Relaxed point defects in La3Si6N11 (P4bm)

Each is one defect in a periodic cell, named by the atoms that it adds and removes. Nearby atoms may have rearranged, and its site needn't be the most stable one. Unless it was free, the lattice is the bulk crystal's, which may come from another functional.

La in place of one N atom (La13N43Si24, charge +6), loosely relaxed in r2SCAN:
80
Lattice="0 0 9.6999 10.1969 0 0 0 10.1969 0" pbc="T T T"
La 1.761 3.313 0.008
La 7.153 1.834 0.108
La 8.365 6.87 0.056
Si 6.342 8.969 0.114
Si 9.023 3.92 0.225
Si 1.181 6.288 0.209
N 5.136 0.033 0.282
N 0.014 5.097 0.348
N 2.751 5.915 0.846
N 0.724 7.836 0.787
N 7.821 9.438 0.839
N 9.506 2.386 0.897
N 4.011 2.594 0.925
N 7.476 4.33 0.859
N 5.767 7.556 0.893
Si 0.815 8.119 2.482
Si 9.327 2.178 2.607
Si 4.206 3.051 2.606
Si 7.2 4.267 2.557
Si 2.976 6.012 2.581
Si 5.937 7.154 2.577
Si 8.104 9.42 2.553
N 1.962 9.538 2.606
La 4.551 9.654 2.587
Si 1.967 0.953 3.02
N 5.852 3.247 2.986
N 8.328 0.839 3.071
N 3.266 4.385 3.115
N 6.904 5.874 3.086
N 4.286 7.089 3.132
N 9.454 8.49 3.089
N 0.73 1.976 3.218
N 1.586 6.803 3.326
N 6.687 8.623 3.346
N 3.502 1.604 3.403
N 8.541 3.521 3.4
La 5.095 5.124 4.822
La 6.944 1.909 4.926
La 8.377 6.91 4.884
Si 1.158 6.347 4.953
N 5.044 10.145 4.971
La 10.053 10.19 4.95
Si 3.893 1.215 5.104
La 1.793 3.396 5.13
Si 8.979 3.929 5.052
N 10.173 5.131 5.085
Si 6.321 8.983 5.053
La 3.293 8.288 5.589
N 2.355 0.706 5.659
N 9.452 2.407 5.736
N 4.39 2.714 5.705
N 2.647 5.824 5.686
N 5.877 7.472 5.715
N 0.708 7.834 5.709
N 7.792 9.498 5.722
N 7.446 4.34 5.757
Si 2.068 0.765 7.37
Si 9.398 2.145 7.438
Si 4.324 2.981 7.385
Si 2.887 5.814 7.389
Si 5.916 7.18 7.408
Si 0.706 7.997 7.42
Si 8.032 9.398 7.428
Si 7.22 4.263 7.47
N 4.226 6.906 7.777
N 0.824 1.794 7.95
N 3.251 4.233 7.902
N 1.808 9.334 7.865
N 8.416 0.793 7.962
N 5.889 3.212 8.035
N 6.841 5.863 8.005
N 9.326 8.359 7.951
N 3.517 1.503 8.091
N 1.54 6.628 8.202
N 6.617 8.62 8.169
N 8.633 3.515 8.255
La 3.24 8.218 9.51
Si 4.233 1.342 9.573
La 5.097 5.056 9.691
La 10.153 10.134 9.66

La in place of one N atom (La13N43Si24, charge -2), loosely relaxed in r2SCAN:
80
Lattice="0 0 9.6999 10.1969 0 0 0 10.1969 0" pbc="T T T"
La 1.813 3.279 0.022
La 8.377 6.91 0.022
Si 3.925 1.288 0.237
Si 9.002 3.904 0.184
Si 1.216 6.314 0.241
Si 6.387 9.024 0.237
La 6.86 1.762 0.255
N 0.014 5.112 0.353
N 2.334 0.837 0.923
N 9.473 2.395 0.862
N 4.1 2.973 0.851
N 7.494 4.374 0.862
N 2.759 5.898 0.887
N 5.936 7.433 0.922
N 0.8 7.857 0.888
N 8.072 9.198 0.851
La 4.749 9.848 2.329
Si 2.027 0.919 2.613
Si 9.42 2.148 2.56
Si 4.216 3.086 2.564
Si 7.247 4.321 2.56
Si 3.016 5.95 2.6
Si 6.017 7.125 2.612
Si 0.851 8.115 2.6
Si 8.184 9.314 2.564
N 8.523 0.74 3.017
N 5.838 3.427 3.018
N 0.805 1.971 3.169
N 3.216 4.346 3.197
N 7.07 5.904 3.168
N 4.405 6.852 3.164
N 9.444 8.314 3.196
N 1.752 9.503 3.165
N 3.492 1.646 3.384
N 8.57 3.472 3.358
N 1.642 6.74 3.374
N 6.744 8.59 3.384
La 6.894 1.799 4.705
La 10.195 0.025 4.871
La 5.123 5.095 4.87
La 1.845 3.289 5.019
Si 8.972 3.874 5.027
Si 1.176 6.274 4.992
La 8.389 6.944 5.017
Si 3.894 1.204 5.057
N 10.175 5.077 5.07
La 3.234 8.335 5.098
Si 6.301 8.994 5.056
N 5.037 10.137 5.095
N 2.376 0.783 5.718
N 9.414 2.361 5.716
N 4.396 2.693 5.728
N 7.459 4.316 5.716
N 2.672 5.816 5.708
N 5.88 7.475 5.718
N 0.717 7.77 5.708
N 7.791 9.496 5.727
Si 2.111 0.82 7.418
Si 9.358 2.129 7.432
Si 4.319 2.945 7.436
Si 7.227 4.259 7.432
Si 2.934 5.864 7.403
Si 5.918 7.209 7.418
Si 0.766 8.033 7.404
Si 8.044 9.418 7.436
N 4.28 6.877 7.846
N 1.78 9.378 7.847
N 0.793 1.824 7.911
N 3.262 4.261 7.889
N 6.922 5.891 7.911
N 9.36 8.362 7.889
N 8.372 0.807 7.998
N 5.905 3.274 7.998
N 3.505 1.572 8.209
N 8.677 3.578 8.186
N 1.546 6.645 8.216
N 6.67 8.604 8.208
La 3.275 8.374 9.559
La 5.094 5.09 9.683
La 10.19 10.192 9.682

La in place of one N atom (La13N43Si24, charge -4), loosely relaxed in r2SCAN:
80
Lattice="0 0 9.6999 10.1969 0 0 0 10.1969 0" pbc="T T T"
La 5.087 5.111 0.05
La 0.014 10.185 0.049
La 1.872 3.285 0.066
Si 1.215 6.314 0.111
La 8.384 6.97 0.069
Si 3.898 1.177 0.151
La 6.94 1.844 0.19
Si 9.009 3.912 0.181
N 0.014 5.113 0.188
Si 6.275 8.998 0.151
N 5.065 10.164 0.242
La 3.238 8.339 0.264
N 4.412 2.657 0.845
N 2.746 5.809 0.759
N 0.711 7.845 0.759
N 7.754 9.513 0.845
N 2.389 0.777 0.872
N 9.463 2.432 0.929
N 7.53 4.365 0.929
N 5.876 7.488 0.872
Si 4.438 2.894 2.545
Si 7.992 9.536 2.545
Si 2.135 0.745 2.577
Si 9.343 2.111 2.626
Si 7.21 4.245 2.625
Si 2.903 5.835 2.552
Si 5.844 7.234 2.577
Si 0.737 8 2.552
La 0.158 5.264 2.894
N 8.144 0.955 3.045
N 6.054 3.043 3.042
N 3.798 4.392 2.997
N 4.199 7.039 3.024
N 9.488 8.893 2.998
N 1.94 9.297 3.024
N 0.719 1.614 3.108
N 6.711 5.817 3.108
N 3.516 1.585 3.354
N 6.683 8.615 3.355
N 8.617 3.519 3.494
La 1.915 3.47 4.506
La 8.568 7.01 4.503
La 0.022 0.028 4.877
La 5.126 5.12 4.878
La 3.236 8.335 4.859
La 6.925 1.828 4.995
Si 3.879 1.2 5.058
Si 6.298 8.978 5.058
N 5.083 10.181 5.134
Si 1.148 6.246 5.188
Si 8.993 3.895 5.25
N 10.149 5.05 5.643
N 2.374 0.74 5.735
N 4.373 2.711 5.724
N 5.839 7.473 5.735
N 7.81 9.471 5.724
N 9.355 2.299 5.785
N 7.398 4.257 5.785
N 2.8 5.949 5.776
N 0.849 7.898 5.776
Si 2.114 0.818 7.438
Si 4.296 2.985 7.429
Si 5.917 7.213 7.439
Si 8.083 9.395 7.429
Si 9.362 2.083 7.482
Si 7.182 4.265 7.482
Si 3.039 5.957 7.468
Si 0.858 8.137 7.468
N 8.324 0.799 8.015
N 0.768 1.773 8
N 5.897 3.228 8.015
N 3.35 4.333 7.961
N 6.873 5.868 8.001
N 4.327 6.969 8.04
N 9.432 8.45 7.961
N 1.872 9.424 8.039
N 3.501 1.605 8.206
N 1.614 6.713 8.192
N 6.703 8.6 8.207
N 8.586 3.487 8.259

La in place of one N atom (La13N43Si24, charge +3, atomic moments summing to 0.5 μB), loosely relaxed in r2SCAN:
80
Lattice="0 0 9.6999 10.1969 0 0 0 10.1969 0" pbc="T T T"
La 6.97 1.868 0.038
La 1.806 3.282 0.085
La 8.381 6.901 0.064
Si 6.36 8.995 0.148
Si 3.897 1.156 0.17
Si 9.007 3.907 0.225
Si 1.186 6.288 0.215
N 5.222 0.055 0.351
N 0.009 5.093 0.36
N 2.754 5.92 0.85
N 0.738 7.839 0.806
N 7.878 9.389 0.847
N 9.445 2.376 0.894
N 4.254 2.714 0.855
N 7.462 4.345 0.871
N 5.812 7.53 0.89
Si 1.935 1.043 2.469
Si 0.824 8.121 2.515
Si 9.328 2.163 2.605
Si 4.247 3.034 2.559
Si 7.204 4.27 2.576
Si 2.982 5.991 2.579
Si 5.957 7.145 2.576
Si 8.108 9.396 2.56
La 4.394 9.589 2.57
N 1.85 9.523 2.83
N 8.333 0.816 3.081
N 5.866 3.274 3.075
N 3.283 4.367 3.096
N 6.931 5.878 3.115
N 4.304 7.043 3.123
N 9.424 8.416 3.103
N 3.459 1.612 3.326
N 0.706 1.934 3.255
N 1.583 6.754 3.322
N 6.675 8.621 3.335
N 8.551 3.515 3.4
La 10.192 0.028 4.826
La 5.087 5.107 4.84
La 6.958 1.891 4.937
La 8.394 6.94 4.923
N 5.027 10.15 4.93
Si 3.849 1.217 5.026
La 1.805 3.325 5.003
Si 8.994 3.928 5.048
Si 1.182 6.324 4.96
Si 6.316 9 5.029
N 10.184 5.127 5.088
La 3.283 8.326 5.626
N 2.374 0.72 5.723
N 9.443 2.408 5.746
N 4.359 2.687 5.714
N 7.472 4.376 5.734
N 2.668 5.817 5.696
N 5.866 7.499 5.718
N 0.732 7.816 5.708
N 7.791 9.509 5.707
Si 2.107 0.794 7.424
Si 9.397 2.147 7.448
Si 4.312 2.925 7.424
Si 7.236 4.299 7.44
Si 2.895 5.8 7.401
Si 5.918 7.209 7.413
Si 0.712 8.01 7.417
Si 8.04 9.419 7.413
N 4.229 6.916 7.784
N 5.911 3.271 7.943
N 3.266 4.227 7.929
N 9.327 8.363 7.926
N 1.816 9.33 7.853
N 8.393 0.811 7.963
N 0.815 1.793 7.978
N 6.877 5.901 7.978
N 3.542 1.493 8.196
N 8.633 3.54 8.243
N 1.54 6.63 8.204
N 6.625 8.64 8.18
La 3.235 8.268 9.517
La 5.082 5.062 9.672
La 10.157 10.184 9.688

La in place of one N atom (La13N43Si24, charge +1, atomic moments summing to 0.6 μB), loosely relaxed in r2SCAN:
80
Lattice="0 0 9.6999 10.1969 0 0 0 10.1969 0" pbc="T T T"
La 0.034 0.002 0.031
Si 3.888 1.089 0.132
La 6.972 1.856 0.087
La 1.81 3.264 0.123
La 8.398 6.915 0.077
Si 6.387 8.986 0.146
Si 9.014 3.922 0.24
Si 1.209 6.301 0.21
N 5.306 0.077 0.276
N 0.015 5.112 0.36
N 4.249 2.67 0.842
N 2.769 5.919 0.847
N 0.748 7.843 0.813
N 9.449 2.404 0.929
N 7.469 4.371 0.879
N 5.835 7.521 0.901
N 7.91 9.368 0.852
Si 1.843 1.136 2.433
Si 4.216 3.019 2.543
Si 0.84 8.158 2.52
La 4.358 9.616 2.483
Si 9.329 2.184 2.638
Si 7.19 4.292 2.578
Si 2.997 6.003 2.574
Si 5.959 7.165 2.593
Si 8.113 9.389 2.565
N 1.761 9.601 2.88
N 5.841 3.305 3.049
N 8.34 0.815 3.07
N 3.259 4.365 3.079
N 6.945 5.896 3.127
N 9.418 8.394 3.107
N 4.329 7.001 3.169
N 3.429 1.625 3.332
N 1.605 6.781 3.328
N 6.683 8.632 3.348
N 0.659 1.989 3.377
N 8.512 3.518 3.416
La 0.006 0.047 4.824
La 5.08 5.103 4.838
La 6.923 1.876 4.899
Si 1.173 6.312 4.948
La 8.394 6.962 4.923
Si 3.838 1.207 5.012
La 1.805 3.312 5.035
Si 6.305 9.007 5.037
N 5.001 10.13 4.992
Si 8.973 3.922 5.06
N 10.169 5.119 5.07
La 3.272 8.311 5.524
N 2.356 0.741 5.714
N 4.374 2.68 5.698
N 7.457 4.374 5.747
N 2.653 5.794 5.685
N 5.901 7.484 5.71
N 0.724 7.798 5.699
N 7.78 9.526 5.72
N 9.392 2.405 5.776
Si 2.106 0.798 7.414
Si 4.319 2.91 7.412
Si 2.906 5.788 7.386
Si 5.94 7.181 7.402
Si 0.72 8.01 7.404
Si 8.055 9.41 7.424
Si 9.386 2.134 7.47
Si 7.236 4.283 7.453
N 4.266 6.852 7.743
N 1.782 9.345 7.826
N 3.27 4.211 7.911
N 9.329 8.332 7.91
N 8.409 0.792 8.002
N 0.819 1.81 7.974
N 5.914 3.256 7.952
N 6.9 5.884 7.994
N 3.557 1.482 8.155
N 1.555 6.63 8.193
N 6.651 8.601 8.183
N 8.632 3.532 8.265
La 3.287 8.285 9.456
La 5.073 5.056 9.666

La in place of one N atom (La13N43Si24, charge +5, atomic moments summing to 0.5 μB), loosely relaxed in r2SCAN:
80
Lattice="0 0 9.6999 10.1969 0 0 0 10.1969 0" pbc="T T T"
La 7.019 1.861 0.005
Si 4.015 1.25 0.051
La 1.781 3.312 0.058
La 8.368 6.899 0.075
Si 6.336 8.987 0.135
Si 9 3.915 0.206
Si 1.178 6.287 0.215
N 5.129 0.032 0.334
N 0.003 5.093 0.355
N 0.743 7.843 0.804
N 7.828 9.438 0.846
N 9.433 2.37 0.861
N 4.169 2.707 0.881
N 7.453 4.33 0.851
N 2.745 5.907 0.851
N 5.79 7.543 0.895
Si 0.812 8.091 2.508
Si 9.312 2.164 2.57
Si 4.243 3.049 2.585
Si 7.205 4.26 2.559
Si 2.978 5.986 2.584
Si 5.957 7.133 2.577
Si 8.109 9.405 2.558
La 4.497 9.581 2.597
Si 1.984 0.966 2.793
N 1.908 9.49 2.804
N 5.869 3.254 3.046
N 8.36 0.815 3.094
N 0.748 1.979 3.118
N 3.283 4.366 3.119
N 6.929 5.867 3.096
N 4.303 7.043 3.128
N 9.435 8.438 3.092
N 1.581 6.757 3.327
N 3.493 1.601 3.368
N 8.561 3.513 3.38
N 6.693 8.608 3.352
La 5.093 5.118 4.836
La 6.952 1.89 4.929
La 8.381 6.918 4.913
La 10.116 10.189 4.887
Si 9 3.928 5.028
Si 1.173 6.334 4.963
N 5.048 10.152 4.977
Si 3.877 1.212 5.084
La 1.816 3.367 5.06
N 10.188 5.127 5.087
Si 6.327 8.987 5.053
La 3.295 8.309 5.616
N 2.363 0.723 5.702
N 9.47 2.405 5.719
N 4.369 2.704 5.712
N 7.473 4.36 5.723
N 2.66 5.822 5.699
N 5.868 7.487 5.724
N 0.715 7.825 5.711
N 7.806 9.491 5.713
Si 2.086 0.787 7.405
Si 9.405 2.155 7.428
Si 4.314 2.963 7.407
Si 7.237 4.305 7.432
Si 2.887 5.807 7.403
Si 5.914 7.206 7.416
Si 0.705 8.009 7.422
Si 8.033 9.414 7.42
N 4.227 6.909 7.8
N 8.399 0.815 7.94
N 3.243 4.229 7.927
N 1.809 9.337 7.868
N 0.816 1.798 7.976
N 5.902 3.285 7.958
N 6.883 5.906 7.981
N 9.324 8.373 7.952
N 3.535 1.506 8.151
N 8.632 3.538 8.226
N 1.536 6.635 8.207
N 6.607 8.653 8.177
La 3.225 8.232 9.514
La 5.085 5.077 9.672
La 10.124 10.159 9.666

La in place of one N atom (La13N43Si24, charge -1, atomic moments summing to 0.5 μB), loosely relaxed in r2SCAN:
80
Lattice="0 0 9.6999 10.1969 0 0 0 10.1969 0" pbc="T T T"
La 1.803 3.287 0.007
La 8.385 6.901 0.005
Si 3.924 1.296 0.228
La 6.864 1.768 0.192
Si 9.003 3.904 0.199
Si 1.212 6.31 0.244
Si 6.396 9.023 0.228
N 0.012 5.109 0.367
N 2.338 0.837 0.919
N 9.462 2.384 0.868
N 4.092 2.982 0.853
N 7.483 4.363 0.868
N 2.758 5.898 0.889
N 5.936 7.437 0.918
N 0.801 7.857 0.889
N 8.082 9.189 0.853
La 4.823 9.921 2.319
Si 2.03 0.905 2.608
Si 9.4 2.136 2.566
Si 4.209 3.094 2.566
Si 7.234 4.302 2.566
Si 3.007 5.948 2.602
Si 6.004 7.128 2.607
Si 0.85 8.105 2.602
Si 8.193 9.307 2.566
N 8.461 0.748 3.029
N 5.846 3.364 3.03
N 0.786 1.925 3.177
N 3.226 4.354 3.209
N 7.024 5.886 3.176
N 4.382 6.881 3.152
N 9.453 8.326 3.209
N 1.783 9.481 3.154
N 3.491 1.648 3.379
N 8.569 3.471 3.367
N 1.633 6.732 3.377
N 6.746 8.59 3.379
La 6.923 1.825 4.778
La 0 0.012 4.871
La 5.11 5.099 4.871
La 1.842 3.285 5.015
Si 8.979 3.882 5.028
Si 1.178 6.276 4.999
La 8.383 6.941 5.013
Si 3.897 1.209 5.054
N 10.178 5.081 5.084
La 3.231 8.331 5.075
Si 6.307 8.995 5.053
N 5.047 10.146 5.056
N 2.384 0.774 5.716
N 9.409 2.363 5.718
N 4.404 2.695 5.724
N 7.461 4.312 5.718
N 2.678 5.826 5.71
N 5.873 7.483 5.716
N 0.728 7.776 5.711
N 7.793 9.503 5.724
Si 2.121 0.813 7.418
Si 9.363 2.132 7.435
Si 4.32 2.948 7.432
Si 7.23 4.265 7.435
Si 2.933 5.869 7.408
Si 5.912 7.22 7.418
Si 0.771 8.032 7.408
Si 8.046 9.42 7.432
N 0.796 1.811 7.905
N 3.272 4.266 7.888
N 6.91 5.895 7.906
N 4.273 6.894 7.855
N 9.365 8.373 7.887
N 1.798 9.371 7.856
N 8.369 0.812 7.99
N 5.909 3.272 7.989
N 3.513 1.572 8.203
N 8.672 3.574 8.2
N 1.539 6.638 8.218
N 6.671 8.612 8.203
La 3.267 8.364 9.574
La 5.089 5.1 9.681
La 0.002 10.187 9.68

La in place of one N atom (La13N43Si24, charge -3, atomic moments summing to 0.6 μB), loosely relaxed in r2SCAN:
80
Lattice="0 0 9.6999 10.1969 0 0 0 10.1969 0" pbc="T T T"
La 5.077 5.112 0.047
La 0.013 10.196 0.043
Si 3.906 1.175 0.141
La 1.873 3.287 0.078
Si 1.221 6.32 0.106
La 8.377 6.966 0.089
La 6.935 1.855 0.177
Si 9.016 3.914 0.165
N 0.032 5.105 0.167
La 3.253 8.343 0.186
Si 6.285 8.999 0.184
N 5.081 10.173 0.258
N 2.764 5.837 0.746
N 4.416 2.659 0.826
N 0.715 7.842 0.785
N 2.398 0.765 0.862
N 9.447 2.425 0.916
N 7.548 4.396 0.923
N 5.871 7.484 0.892
N 7.776 9.489 0.876
Si 4.454 2.884 2.526
Si 2.893 5.825 2.54
Si 2.154 0.759 2.566
Si 9.372 2.103 2.613
Si 7.229 4.256 2.62
Si 5.848 7.231 2.603
Si 0.819 8 2.584
Si 8.023 9.448 2.583
La 0.136 5.3 2.853
N 6.08 3.035 3.008
N 3.794 4.374 2.966
N 1.906 9.329 3.049
N 8.277 0.863 3.092
N 0.756 1.642 3.086
N 6.802 5.852 3.13
N 4.202 7.008 3.059
N 9.406 8.563 3.056
N 3.532 1.585 3.343
N 6.657 8.621 3.386
N 8.635 3.507 3.475
La 1.901 3.52 4.458
La 0.028 0.012 4.83
La 5.11 5.12 4.853
La 8.463 6.995 4.917
La 3.238 8.348 4.876
La 6.928 1.824 4.97
Si 3.864 1.223 5.057
Si 1.14 6.281 5.114
Si 6.269 9.007 5.066
N 5.063 0.004 5.163
Si 8.993 3.883 5.227
N 10.099 5.1 5.585
N 2.354 0.764 5.723
N 4.367 2.734 5.711
N 5.848 7.482 5.743
N 7.793 9.481 5.741
N 9.354 2.297 5.779
N 7.4 4.272 5.765
N 2.777 5.962 5.752
N 0.823 7.906 5.764
Si 2.106 0.833 7.428
Si 4.287 2.994 7.419
Si 3.018 5.955 7.446
Si 5.91 7.227 7.45
Si 8.067 9.406 7.447
Si 9.365 2.092 7.478
Si 7.183 4.272 7.467
Si 0.844 8.138 7.455
N 9.404 8.414 7.94
N 8.341 0.8 8.026
N 0.77 1.791 8.005
N 5.89 3.252 8.002
N 3.33 4.337 7.952
N 6.902 5.891 7.972
N 4.319 6.959 8.02
N 1.847 9.434 8.021
N 3.503 1.605 8.196
N 8.581 3.493 8.245
N 1.61 6.727 8.185
N 6.692 8.61 8.228

Si in place of one N atom (La12N43Si25, charge +1), loosely relaxed in r2SCAN:
80
Lattice="0 0 9.6999 10.1969 0 0 0 10.1969 0" pbc="T T T"
La 10.182 0.025 0
La 6.929 1.832 0.001
La 5.124 5.085 0.002
La 1.854 3.243 0.083
La 8.339 6.958 0.078
Si 3.902 1.164 0.174
Si 8.995 3.899 0.175
N 10.181 5.086 0.182
Si 1.168 6.271 0.177
La 3.239 8.341 0.196
Si 6.261 9.006 0.174
N 5.05 10.152 0.264
N 2.383 0.727 0.88
N 9.438 2.38 0.868
N 4.423 2.65 0.866
N 7.477 4.342 0.868
N 2.69 5.796 0.869
N 5.822 7.486 0.879
N 0.695 7.793 0.869
N 7.747 9.526 0.865
Si 2.132 0.715 2.579
Si 9.373 2.141 2.575
Si 4.428 2.818 2.575
Si 7.238 4.278 2.575
Si 2.985 5.677 2.567
Si 5.812 7.234 2.578
Si 0.575 8.086 2.567
Si 7.914 9.529 2.574
N 8.272 0.916 3.132
N 0.796 1.735 3.071
N 6.012 3.177 3.132
N 3.48 4.15 3.08
Si 0.658 5.757 3.144
N 6.829 5.896 3.073
N 4.171 6.867 3.088
N 9.246 8.581 3.081
N 1.765 9.272 3.092
N 3.552 1.462 3.382
N 8.689 3.593 3.356
N 6.558 8.654 3.381
La 10.165 0.038 4.849
La 1.892 3.236 4.757
La 8.333 6.991 4.753
La 5.134 5.073 4.852
N 0.085 5.185 4.947
La 3.287 8.387 4.894
La 6.947 1.849 5.022
Si 9.018 3.922 5.021
Si 3.9 1.174 5.093
Si 6.268 9.002 5.092
N 5.104 0.009 5.286
Si 1.261 6.36 5.332
N 2.354 0.749 5.731
N 9.519 2.453 5.722
N 4.298 2.734 5.712
N 7.548 4.422 5.722
N 5.846 7.456 5.731
N 7.828 9.398 5.712
N 2.801 5.895 5.805
N 0.795 7.901 5.805
Si 9.421 2.156 7.427
Si 4.283 2.989 7.429
Si 7.252 4.326 7.427
Si 8.085 9.386 7.428
Si 2.131 0.818 7.451
Si 3.026 5.934 7.523
Si 5.914 7.232 7.451
Si 0.835 8.128 7.523
N 8.388 0.825 7.875
N 5.919 3.295 7.875
N 0.812 1.824 7.983
N 3.301 4.308 7.999
N 6.921 5.914 7.982
N 4.321 6.946 8.03
N 9.404 8.404 7.995
N 1.847 9.421 8.029
N 3.518 1.602 8.222
N 8.611 3.516 8.212
N 1.599 6.7 8.243
N 6.698 8.62 8.222

Si in place of one N atom (La12N43Si25, charge +3), loosely relaxed in r2SCAN:
80
Lattice="0 0 9.6999 10.1969 0 0 0 10.1969 0" pbc="T T T"
La 3.221 8.317 0.003
Si 3.947 1.155 0.143
La 1.844 3.256 0.071
La 8.355 6.941 0.068
Si 9.018 3.918 0.184
Si 1.183 6.279 0.193
Si 6.257 9.042 0.15
N 0 5.1 0.338
N 2.441 0.686 0.842
N 9.446 2.373 0.843
N 4.412 2.66 0.839
N 7.472 4.337 0.84
N 5.782 7.538 0.846
N 7.761 9.515 0.843
N 2.729 5.853 0.852
N 0.77 7.827 0.85
Si 2.097 0.776 2.537
Si 4.331 2.994 2.534
Si 5.877 7.205 2.545
Si 8.089 9.425 2.543
Si 9.407 2.144 2.554
Si 7.243 4.299 2.55
Si 2.96 5.891 2.564
Si 0.805 8.057 2.561
Si 4.918 10.129 2.917
N 8.392 0.823 3.098
N 0.84 1.829 3.061
N 5.924 3.28 3.092
N 3.276 4.256 3.067
N 6.921 5.925 3.052
N 4.283 6.906 3.115
N 9.373 8.382 3.057
N 1.826 9.379 3.113
N 3.6 1.496 3.292
N 6.635 8.663 3.307
N 8.627 3.527 3.358
N 1.575 6.67 3.368
N 5.081 10.181 4.71
La 5.103 5.097 4.823
La 10.195 10.195 4.824
La 7.017 1.908 4.944
La 8.396 6.907 4.915
Si 3.864 1.231 5.036
La 1.801 3.299 4.965
Si 9.014 3.917 5.024
Si 1.174 6.273 5.028
La 3.181 8.26 5.026
Si 6.334 8.958 5.018
N 10.196 5.093 5.148
N 2.406 0.716 5.703
N 9.478 2.396 5.697
N 4.396 2.682 5.701
N 7.493 4.377 5.696
N 2.693 5.807 5.705
N 5.816 7.505 5.702
N 0.715 7.793 5.705
N 7.779 9.495 5.701
Si 2.144 0.772 7.415
Si 9.436 2.159 7.412
Si 4.328 2.951 7.413
Si 7.26 4.337 7.412
Si 2.938 5.856 7.419
Si 5.875 7.241 7.412
Si 0.759 8.033 7.42
Si 8.05 9.425 7.412
N 8.412 0.833 7.905
N 0.858 1.826 7.925
N 5.932 3.313 7.904
N 3.273 4.237 7.927
N 6.925 5.954 7.929
N 4.264 6.888 7.899
N 9.338 8.373 7.93
N 1.792 9.359 7.899
N 3.599 1.5 8.171
N 8.647 3.546 8.202
N 1.555 6.65 8.211
N 6.602 8.694 8.175
La 5.104 5.096 9.64
La 0.001 10.195 9.64
La 6.988 1.889 9.678

Si in place of one N atom (La12N43Si25, charge +5), loosely relaxed in r2SCAN:
80
Lattice="0 0 9.6999 10.1969 0 0 0 10.1969 0" pbc="T T T"
La 1.778 3.323 0.1
La 8.358 6.898 0.061
Si 8.983 3.914 0.195
Si 1.149 6.275 0.202
Si 6.308 8.959 0.274
Si 3.806 1.218 0.375
N 10.177 5.083 0.354
N 9.418 2.366 0.828
N 5.844 7.423 0.834
N 0.698 7.813 0.828
N 7.837 9.451 0.832
N 4.273 2.778 0.869
N 7.447 4.36 0.853
N 2.694 5.836 0.864
N 5.053 10.184 1.049
Si 2.117 0.817 2.481
Si 9.411 2.164 2.542
Si 5.862 7.16 2.533
Si 0.754 8.052 2.532
Si 8.125 9.439 2.53
Si 4.312 3.059 2.565
Si 7.245 4.344 2.575
Si 2.929 5.87 2.585
Si 5.083 10.179 2.837
N 1.855 9.391 2.907
N 0.882 1.867 3.012
N 8.393 0.838 3.086
N 5.913 3.316 3.097
N 6.942 5.97 3.139
N 4.264 6.901 3.086
N 9.35 8.391 3.128
N 3.734 1.38 3.182
N 3.24 4.254 3.17
N 6.455 8.841 3.173
N 8.627 3.534 3.353
N 1.561 6.703 3.362
N 5.073 10.186 4.628
La 10.19 0.008 4.808
La 5.094 5.11 4.853
Si 3.861 1.191 5.029
La 7.015 1.923 4.967
Si 9.017 3.922 5.005
Si 1.156 6.298 5.008
La 3.183 8.252 4.958
Si 6.295 8.99 5.01
La 1.796 3.35 5.199
N 10.18 5.116 5.173
La 8.39 6.891 5.157
N 2.428 0.655 5.73
N 9.495 2.408 5.701
N 4.388 2.612 5.747
N 7.494 4.361 5.699
N 2.668 5.823 5.702
N 5.757 7.561 5.708
N 0.722 7.821 5.709
N 7.73 9.519 5.702
Si 9.434 2.17 7.419
Si 7.244 4.35 7.409
Si 2.898 5.838 7.414
Si 5.823 7.284 7.431
Si 0.727 8.034 7.429
Si 7.985 9.454 7.427
Si 2.149 0.733 7.461
Si 4.313 2.903 7.468
N 8.389 0.853 7.917
N 0.866 1.819 7.93
N 5.915 3.322 7.927
N 3.211 4.191 7.883
N 6.91 5.993 7.867
N 4.223 6.869 7.913
N 9.277 8.369 7.883
N 1.752 9.348 7.987
N 8.626 3.557 8.208
N 1.517 6.634 8.215
N 6.485 8.785 8.241
N 3.608 1.401 8.327
La 5.08 5.098 9.641
La 10.115 10.178 9.635
La 6.955 1.895 9.67
La 3.213 8.244 9.672

Si in place of one N atom (La12N43Si25, charge -1), loosely relaxed in r2SCAN:
80
Lattice="0 0 9.6999 10.1969 0 0 0 10.1969 0" pbc="T T T"
La 6.931 1.833 0.098
La 3.265 8.363 0.101
Si 8.995 3.902 0.237
Si 1.196 6.299 0.237
Si 3.785 1.312 0.293
Si 6.406 8.889 0.293
N 10.193 5.101 0.393
N 2.172 0.969 0.88
N 9.429 2.371 0.891
N 4.131 2.925 0.879
N 7.464 4.336 0.891
N 2.727 5.865 0.891
N 6.061 7.277 0.88
N 0.762 7.831 0.891
N 8.019 9.233 0.88
Si 5.095 0.002 1.525
Si 2.055 0.883 2.6
Si 9.388 2.122 2.599
Si 4.214 3.043 2.599
Si 7.216 4.296 2.598
Si 2.976 5.906 2.599
Si 5.976 7.159 2.6
Si 0.803 8.079 2.599
Si 8.136 9.318 2.6
N 8.416 0.758 3.073
N 5.851 3.324 3.071
N 4.339 6.879 3.073
N 1.778 9.442 3.071
N 0.767 1.866 3.209
N 3.23 4.33 3.208
N 6.961 5.871 3.209
N 9.424 8.335 3.209
N 3.449 1.649 3.405
N 8.582 3.489 3.385
N 1.608 6.711 3.385
N 6.743 8.552 3.406
La 6.923 1.831 4.806
La 3.267 8.372 4.811
La 10.196 0.003 4.874
La 5.095 5.097 4.874
Si 3.904 1.195 5.041
La 1.843 3.255 5.002
Si 8.993 3.9 5.048
Si 1.198 6.302 5.048
La 8.351 6.945 5.002
Si 6.289 9.007 5.042
N 5.097 0.003 5.093
N 10.194 5.1 5.152
N 2.4 0.725 5.737
N 9.405 2.37 5.727
N 4.373 2.698 5.738
N 7.463 4.312 5.727
N 2.727 5.89 5.727
N 5.819 7.503 5.737
N 0.786 7.831 5.727
N 7.792 9.477 5.738
Si 2.147 0.779 7.442
Si 9.381 2.141 7.436
Si 4.319 2.952 7.442
Si 7.234 4.288 7.435
Si 2.957 5.913 7.435
Si 5.872 7.25 7.442
Si 0.81 8.061 7.435
Si 8.044 9.423 7.443
N 0.813 1.809 7.892
N 3.287 4.284 7.893
N 6.904 5.917 7.893
N 9.377 8.391 7.893
N 8.372 0.827 7.984
N 5.919 3.28 7.986
N 4.271 6.923 7.982
N 1.82 9.374 7.984
N 3.541 1.557 8.246
N 8.662 3.57 8.231
N 1.528 6.632 8.23
N 6.649 8.645 8.245
La 10.191 0.003 9.693
La 1.777 3.32 9.661
La 5.095 5.105 9.693
La 8.412 6.881 9.662
